Relaxed point defects in Mg2SbN3 (Cmc21)

Each is one defect in a periodic cell, named by the atoms that it adds and removes. Nearby atoms may have rearranged, and its site needn't be the most stable one. Unless it was free, the lattice is the bulk crystal's, which may come from another functional.

Sb in place of one Mg atom (Mg23N36Sb13, charge +1), loosely relaxed in r2SCAN:
72
Lattice="10.2561 0 0 0 0 10.7149 5.128 -8.8458 5.3575" pbc="T T T"
N 10.28 -2.048 2.018
N 3.495 -1.91 2.079
N 6.796 -1.928 2.07
Sb 10.272 -4 2.66
Mg 3.38 -3.887 2.69
Mg 6.876 -3.915 2.663
Sb 5.151 -1.054 2.673
Mg 1.774 -1.008 2.739
Mg 8.523 -0.979 2.68
N 4.615 -6.553 4.517
N 6.759 -3.999 4.746
N 10.248 -3.866 4.701
N 8.599 -1.055 4.747
N 5.144 -0.906 4.712
N 8.642 -6.997 4.79
N 11.879 -6.908 4.752
N 3.417 -3.819 4.778
N 1.626 -0.985 4.798
Sb 6.82 -7.882 5.311
Mg 12.018 -4.922 5.344
Sb 5.038 -4.77 5.289
Sb 10.249 -1.92 5.331
Sb 10.325 -7.873 5.368
Mg 13.571 -7.886 5.361
Mg 8.5 -4.931 5.356
Mg 6.879 -2.008 5.358
Mg 3.369 -1.904 5.391
N 5.137 -4.991 7.341
N 10.28 -7.952 7.397
N 13.757 -7.841 7.436
N 8.622 -4.9 7.43
N 11.923 -4.879 7.429
N 10.262 -2.053 7.379
N 6.79 -1.934 7.439
N 6.833 -7.853 7.474
N 3.481 -1.895 7.463
Sb 5.12 -6.913 7.997
Mg 12.023 -6.85 8.036
Sb 10.271 -4.001 7.991
Mg 3.383 -3.891 8.014
Mg 6.893 -3.916 8.014
Mg 1.738 -0.962 8
Sb 5.149 -1.036 8.006
Mg 8.519 -0.959 8.012
Mg 8.57 -6.854 8.093
N 5.153 -6.808 10.023
N 10.276 -3.872 10.046
N 11.911 -6.916 10.101
N 3.489 -3.989 10.082
N 6.813 -3.98 10.091
N 1.726 -1.112 10.143
N 8.646 -1.014 10.109
N 5.163 -0.939 10.058
N 8.605 -6.938 10.161
Sb 5.15 -4.848 10.642
Mg 13.633 -7.912 10.662
Sb 10.279 -7.809 10.693
Mg 8.52 -4.95 10.726
Mg 12.031 -4.95 10.716
Mg 3.467 -2.052 10.732
Mg 6.909 -2.012 10.704
Sb 10.247 -1.959 10.7
Mg 6.861 -7.871 10.766
N 10.26 -7.936 12.74
N 13.7 -7.853 12.712
N 5.124 -4.95 12.669
N 8.617 -4.88 12.815
N 11.924 -4.872 12.8
N 6.727 -7.79 12.874
Sb 5.024 -6.877 13.307
Mg 8.512 -6.863 13.359
Mg 12.016 -6.86 13.385

Mg in place of one Sb atom (Mg49N72Sb23, charge -3), relaxed in r2SCAN:
144
Lattice="0 -11.7944 5.3575 10.2561 5.8972 5.3575 -10.2561 5.8972 5.3575" pbc="T T T"
N 0 -2.055 2.032
N -1.72 0.998 2.129
N 1.721 0.998 2.128
Sb 0 -3.99 2.654
Mg -1.748 -0.887 2.689
Mg 1.749 -0.887 2.689
Mg 0 1.896 2.678
Mg -3.323 1.977 2.693
Mg 3.323 1.977 2.693
N 0 -9.749 4.692
N -1.641 -6.935 4.744
N 1.642 -6.935 4.744
N 0 -3.875 4.702
N -5.13 -0.899 4.699
N 5.13 -0.899 4.699
N -8.607 4.878 4.748
N 8.607 4.878 4.748
N -5.142 5 4.709
N 5.142 5 4.709
N -3.474 -3.986 4.776
N 3.474 -3.986 4.776
N -1.662 -1.057 4.794
N 1.663 -1.057 4.794
N -6.798 1.932 4.771
N 6.798 1.932 4.771
N -3.505 1.952 4.796
N 0 2.041 4.825
N 3.506 1.952 4.796
N -1.652 4.894 4.789
N 1.653 4.894 4.789
Sb 0 -1.921 5.333
Mg -1.711 0.989 5.262
Mg 1.711 0.989 5.262
Sb -5.14 1.05 5.334
Sb 5.14 1.05 5.334
Sb 0 3.934 5.299
Sb 0 -7.815 5.436
Mg -1.742 -4.972 5.369
Mg 1.743 -4.972 5.369
Mg -3.385 -1.997 5.362
Mg 3.385 -1.997 5.362
Mg -6.893 3.921 5.381
Mg -3.373 3.926 5.366
Mg 3.373 3.926 5.366
Mg 6.893 3.921 5.381
N 0 -7.854 7.399
N -5.144 -4.981 7.374
N 5.145 -4.981 7.374
N 0 -2.055 7.386
N -6.791 -1.926 7.42
N -3.493 -1.931 7.447
N 3.493 -1.931 7.447
N 6.791 -1.926 7.42
N -5.146 0.899 7.384
N 5.146 0.899 7.384
N -8.607 1.012 7.441
N -1.672 1.015 7.425
N 1.672 1.015 7.425
N 8.608 1.013 7.441
N 0 3.895 7.391
N -5.09 6.82 7.385
N 5.09 6.82 7.385
N -1.649 6.949 7.447
N 1.649 6.949 7.447
N -3.488 -7.809 7.453
N 3.489 -7.809 7.453
N -1.669 -4.863 7.453
N 1.669 -4.863 7.453
N -6.773 3.942 7.46
N 6.773 3.941 7.46
N -3.481 3.988 7.456
N 3.482 3.988 7.456
Sb 0 1.921 7.907
Sb -5.131 -6.93 8.018
Mg -1.705 -6.893 8.048
Mg 1.705 -6.893 8.048
Sb 5.132 -6.93 8.018
Sb 0 -4.005 8.005
Mg -6.898 -3.907 8.032
Mg -3.39 -3.91 8.048
Mg 3.391 -3.91 8.048
Mg 6.899 -3.907 8.032
Mg -8.53 -0.973 8.044
Sb -5.145 -1.046 8.007
Mg -1.749 -0.956 8.007
Mg 1.75 -0.956 8.007
Sb 5.146 -1.046 8.007
Mg 8.53 -0.973 8.043
Mg -3.383 1.992 8.009
Mg 3.383 1.992 8.009
Sb -5.142 4.873 8.004
Sb 5.143 4.873 8.004
Mg -1.737 4.952 8.017
Mg 1.737 4.952 8.018
Sb 0 7.835 8.015
Mg -3.373 7.907 8.046
Mg 3.373 7.907 8.046
Mg -6.885 1.981 8.052
Mg 6.886 1.98 8.052
N 0 2.04 9.986
N -6.785 -3.966 10.096
N -3.484 -3.97 10.129
N 3.484 -3.97 10.128
N 6.785 -3.966 10.096
N 0 -3.853 10.056
N -1.655 -1.028 10.101
N 1.656 -1.028 10.101
N -5.135 -0.916 10.056
N 5.135 -0.916 10.056
N -3.481 1.923 10.102
N 3.482 1.923 10.102
N -1.65 4.88 10.107
N 1.65 4.88 10.108
N 0 7.955 10.06
Sb 0 3.969 10.648
Mg -1.746 -4.94 10.719
Mg 1.746 -4.94 10.719
Sb -5.148 -4.844 10.699
Sb 5.148 -4.844 10.699
Mg -6.908 -1.999 10.734
Mg -3.382 -1.99 10.715
Mg 3.383 -1.99 10.715
Mg 6.908 -1.999 10.734
Sb 0 -1.906 10.669
Sb -5.124 1.032 10.685
Mg -1.729 0.968 10.673
Mg 1.73 0.968 10.673
Sb 5.125 1.032 10.685
Mg -3.376 3.91 10.694
Mg 3.376 3.91 10.695
Mg -1.735 6.856 10.718
Mg 1.735 6.856 10.718
Sb 0 9.913 10.707
Mg -8.524 -4.925 10.856
Mg 8.524 -4.925 10.857
N 0 -2.019 12.718
N 0 3.853 12.693
N -3.465 -1.905 12.798
N 3.466 -1.905 12.798
N -1.638 1.037 12.754
N 1.638 1.037 12.754
Mg -1.739 -0.927 13.397
Mg 1.74 -0.927 13.397
Sb 0 1.923 13.385
